Relaxed structures: Pm-3m Ti3AlN(111) on Fm-3m PrH2(111)

4 cells of Ti3AlN(111) on 9 of PrH2(111), with [01-1] along [10-1]; the film is strained by +1.1% and +1.1% in the plane and −0.9% along its normal. The learned potential PET-MAD placed the film on the substrate, for up to three pairs of terminations. DFT then relaxed up to 6 Å on each side of the interface, with the rest of the substrate held and the rest of the film rigid, and the same atoms of each slab alone.

The interface (20 Al, 72 H, 20 N, 36 Pr and 60 Ti atoms), relaxed in r2SCAN+rVV10:
208
Lattice="11.7554 0 0 -5.8777 10.1805 0 0 0 38.4" pbc="T T F"
H -0.004 2.262 7.26
H 3.914 2.262 7.26
H 7.833 2.262 7.26
H -1.963 5.655 7.26
H 1.955 5.655 7.26
H 5.873 5.655 7.26
H -3.923 9.049 7.26
H -0.004 9.049 7.26
H 3.914 9.049 7.26
Pr 1.957 3.391 8.203
Pr 5.875 3.391 8.203
Pr 9.794 3.391 8.203
Pr -0.003 6.784 8.203
Pr 3.916 6.784 8.203
Pr 7.834 6.784 8.203
Pr -1.962 10.178 8.203
Pr 1.957 10.178 8.203
Pr 5.875 10.178 8.203
H 1.95 1.128 8.977
H 5.869 1.128 8.977
H 9.787 1.128 8.977
H -0.009 4.521 8.977
H 3.909 4.521 8.977
H 7.828 4.521 8.977
H -1.968 7.915 8.977
H 1.95 7.915 8.977
H 5.869 7.915 8.977
H -0.001 0.001 10.544
H 3.918 0.001 10.544
H 7.836 0.001 10.544
H -1.96 3.395 10.544
H 1.958 3.395 10.544
H 5.877 3.395 10.544
H -3.919 6.788 10.544
H -0.001 6.788 10.544
H 3.918 6.788 10.544
Pr 1.96 1.13 11.425
Pr 5.878 1.13 11.425
Pr 9.797 1.13 11.425
Pr 0.001 4.524 11.425
Pr 3.919 4.524 11.425
Pr 7.838 4.524 11.425
Pr -1.959 7.917 11.425
Pr 1.96 7.917 11.425
Pr 5.878 7.917 11.425
H 0 2.262 12.282
H 3.919 2.262 12.282
H 7.837 2.262 12.282
H -1.959 5.656 12.282
H 1.959 5.656 12.282
H 5.878 5.656 12.282
H -3.918 9.049 12.282
H 0 9.049 12.282
H 3.918 9.049 12.282
H 1.935 1.113 13.826
H 5.878 1.115 13.825
H 9.783 1.13 13.822
H -0.034 4.52 13.827
H 3.906 4.524 13.812
H 7.845 4.52 13.825
H -1.974 7.919 13.837
H 1.941 7.936 13.826
H 5.873 7.935 13.825
Pr 3.904 2.234 14.585
Pr 1.916 5.671 14.587
Pr 5.889 5.667 14.585
Pr -0.031 2.252 14.653
Pr 7.837 2.252 14.655
Pr -1.974 5.661 14.681
Pr -3.932 9.046 14.682
Pr -0.017 9.045 14.679
Pr 3.904 9.067 14.656
H 1.935 3.389 15.343
H 5.87 3.387 15.346
H 3.902 6.793 15.344
H 3.904 0.001 15.457
H 9.782 3.399 15.48
H -0.015 6.785 15.459
H 7.817 6.782 15.465
H 1.939 10.175 15.479
H 5.867 10.177 15.484
H 3.885 4.519 16.908
H 3.884 2.151 16.952
H 1.832 5.704 16.953
H 5.937 5.704 16.952
H -0.052 2.248 17.078
H 7.83 2.247 17.082
H -1.99 5.64 17.136
H -3.965 9.056 17.138
H -0.014 9.055 17.134
H 3.889 9.071 17.082
Pr 1.968 3.414 17.723
Pr 5.802 3.412 17.722
Pr 3.884 6.735 17.72
Pr 3.889 0.06 17.901
Pr 9.765 3.421 17.912
Pr 0.024 6.754 17.912
Pr 7.744 6.751 17.908
Pr 1.908 10.165 17.911
Pr 5.869 10.166 17.918
H 2.023 1.304 18.694
H 5.737 1.31 18.699
H 0.17 4.517 18.698
H 7.588 4.516 18.7
H 2.031 7.733 18.697
H 5.733 7.729 18.705
H 9.738 1.106 19.533
H -2.047 7.935 19.487
Al 3.859 4.502 20.444
Ti 2.353 1.858 20.559
Ti 5.372 1.856 20.559
Ti 0.823 4.527 20.562
Ti 6.911 4.522 20.557
Ti 2.323 7.133 20.555
Ti 5.406 7.129 20.563
Ti -0.604 1.941 20.782
Ti 8.322 1.931 20.782
Al -2.01 4.552 20.809
Al -4.921 9.569 20.814
Al 0.878 9.565 20.795
Ti 3.859 9.648 20.791
Ti -2.019 9.599 20.948
Ti -3.494 7.029 20.965
Ti -0.515 7.038 20.971
N 0.994 2.844 21.776
N 6.724 2.849 21.772
N 3.862 7.803 21.777
N -2.018 7.888 22.038
Ti 0.908 1.141 23.047
Ti 6.816 1.145 23.042
Al 9.738 1.103 23.011
Al 3.861 1.16 23.006
Ti -0.51 3.636 23.045
Ti 8.239 3.639 23.033
Ti 2.418 3.651 22.987
Ti 5.305 3.659 22.984
Al 0.976 6.161 23.017
Ti 3.859 6.156 22.975
Al 6.75 6.163 23.013
Ti 2.419 8.711 23.042
Ti 5.299 8.709 23.051
Ti -1.998 6.198 23.18
Ti -3.488 8.749 23.164
Ti -0.547 8.75 23.156
N -2.017 4.458 24.214
N 3.861 4.496 24.174
N -4.988 9.603 24.219
N 0.953 9.604 24.21
Ti 8.277 0.248 25.389
Ti 11.188 0.249 25.384
Ti 2.37 0.268 25.411
Ti 5.346 0.259 25.407
Al 0.929 2.803 25.385
Ti 3.861 2.797 25.364
Al 6.79 2.805 25.38
Ti 9.728 2.778 25.375
Ti -0.554 5.316 25.423
Ti 2.384 5.345 25.357
Ti 8.279 5.328 25.416
Ti 5.334 5.353 25.354
Al -2.017 7.891 25.446
Ti 0.914 7.898 25.408
Al 3.857 7.874 25.383
Ti 6.801 7.902 25.416
N 3.859 1.1 26.568
N 9.736 1.1 26.568
N 0.92 6.19 26.568
N 6.798 6.19 26.568
Ti -0.551 1.948 27.74
Ti 2.393 1.949 27.745
Ti 5.326 1.948 27.74
Ti 8.27 1.949 27.745
Al -2.02 4.496 27.728
Ti 0.919 4.496 27.745
Al 3.858 4.496 27.728
Ti 6.797 4.496 27.745
Ti -3.49 7.039 27.74
Ti -0.546 7.04 27.745
Ti 2.387 7.039 27.74
Ti 5.332 7.04 27.745
Al -4.958 9.586 27.728
Ti -2.019 9.586 27.745
Al 0.919 9.586 27.728
Ti 3.858 9.586 27.745
N 0.92 2.799 28.934
N 6.797 2.799 28.934
N -2.019 7.889 28.934
N 3.859 7.889 28.934
Ti 0.92 1.114 30.148
Al 3.859 1.102 30.067
Ti 6.797 1.114 30.148
Al 9.736 1.102 30.067
Ti -2.019 6.204 30.148
Al 0.92 6.192 30.067
Ti 3.859 6.204 30.148
Al 6.798 6.192 30.067
Ti -0.537 3.637 30.154
Ti 2.376 3.637 30.151
Ti 5.341 3.637 30.154
Ti 8.254 3.637 30.151
Ti -3.475 8.727 30.154
Ti -0.563 8.727 30.151
Ti 2.402 8.727 30.154
Ti 5.315 8.727 30.151
N -2.019 4.494 30.987
N 3.859 4.494 30.987
N -4.957 9.584 30.987
N 0.92 9.584 30.987

The strained slab of Pm-3m Ti3AlN(111) alone (20 Al, 20 N and 60 Ti atoms), relaxed in r2SCAN+rVV10:
100
Lattice="11.7554 0 0 -5.8777 10.1805 0 0 0 24" pbc="T T F"
Al -2.099 4.482 6.757
Al 3.778 4.482 6.758
Al -5.038 9.571 6.757
Al 0.84 9.573 6.757
Ti -0.614 1.939 6.991
Ti 2.311 1.939 6.996
Ti 5.265 1.935 6.994
Ti 8.188 1.937 6.998
Ti 0.847 4.469 6.996
Ti 6.724 4.468 6.991
Ti -3.553 7.027 6.995
Ti -0.629 7.029 6.995
Ti 2.324 7.03 6.993
Ti 5.248 7.025 6.997
Ti -2.096 9.558 6.993
Ti 3.788 9.559 6.993
N 0.844 2.781 8.085
N 6.722 2.783 8.084
N -2.093 7.872 8.085
N 3.784 7.872 8.085
Al 3.784 1.085 9.198
Al 9.662 1.085 9.198
Al 0.845 6.175 9.198
Al 6.723 6.175 9.198
Ti 0.844 1.084 9.263
Ti 6.723 1.089 9.268
Ti -0.629 3.629 9.263
Ti 2.312 3.628 9.267
Ti 5.249 3.633 9.261
Ti 8.189 3.633 9.264
Ti -2.09 6.177 9.266
Ti 3.779 6.177 9.265
Ti -3.565 8.72 9.264
Ti -0.625 8.723 9.263
Ti 2.312 8.725 9.261
Ti 5.253 8.718 9.266
N -2.097 4.481 10.428
N 3.78 4.48 10.428
N -5.036 9.57 10.428
N 0.841 9.571 10.428
Ti 2.314 0.238 11.597
Ti 5.247 0.236 11.598
Ti 8.192 0.235 11.599
Ti 11.124 0.238 11.597
Al 0.842 2.782 11.606
Ti 3.786 2.78 11.596
Al 6.72 2.783 11.606
Ti 9.658 2.78 11.596
Ti -0.623 5.324 11.598
Ti 2.309 5.326 11.599
Ti 5.254 5.328 11.596
Ti 8.187 5.33 11.598
Al -2.095 7.873 11.606
Ti 0.844 7.869 11.594
Al 3.781 7.873 11.606
Ti 6.722 7.871 11.598
N 3.781 1.085 12.774
N 9.659 1.085 12.774
N 0.842 6.175 12.774
N 6.72 6.175 12.774
Ti -0.629 1.934 13.946
Ti 5.248 1.934 13.946
Al -2.097 4.481 13.934
Al 3.78 4.481 13.934
Ti -3.568 7.024 13.946
Ti 2.31 7.024 13.946
Al -5.036 9.572 13.934
Al 0.841 9.572 13.934
Ti 2.315 1.935 13.951
Ti 8.192 1.935 13.951
Ti 0.842 4.481 13.951
Ti 6.719 4.481 13.951
Ti -0.624 7.025 13.951
Ti 5.254 7.025 13.951
Ti -2.097 9.571 13.951
Ti 3.78 9.571 13.951
N 0.842 2.784 15.14
N 6.72 2.784 15.14
N -2.097 7.874 15.14
N 3.781 7.874 15.14
Al 3.781 1.087 16.273
Al 9.659 1.087 16.273
Al 0.842 6.177 16.273
Al 6.72 6.177 16.273
Ti 0.842 1.099 16.354
Ti 6.72 1.099 16.354
Ti -0.614 3.622 16.36
Ti 2.298 3.622 16.357
Ti 5.263 3.622 16.36
Ti 8.176 3.622 16.357
Ti -2.097 6.189 16.354
Ti 3.781 6.189 16.354
Ti -3.553 8.713 16.36
Ti -0.641 8.712 16.357
Ti 2.325 8.713 16.36
Ti 5.237 8.712 16.357
N -2.096 4.479 17.193
N 3.781 4.479 17.193
N -5.035 9.57 17.193
N 0.842 9.57 17.193
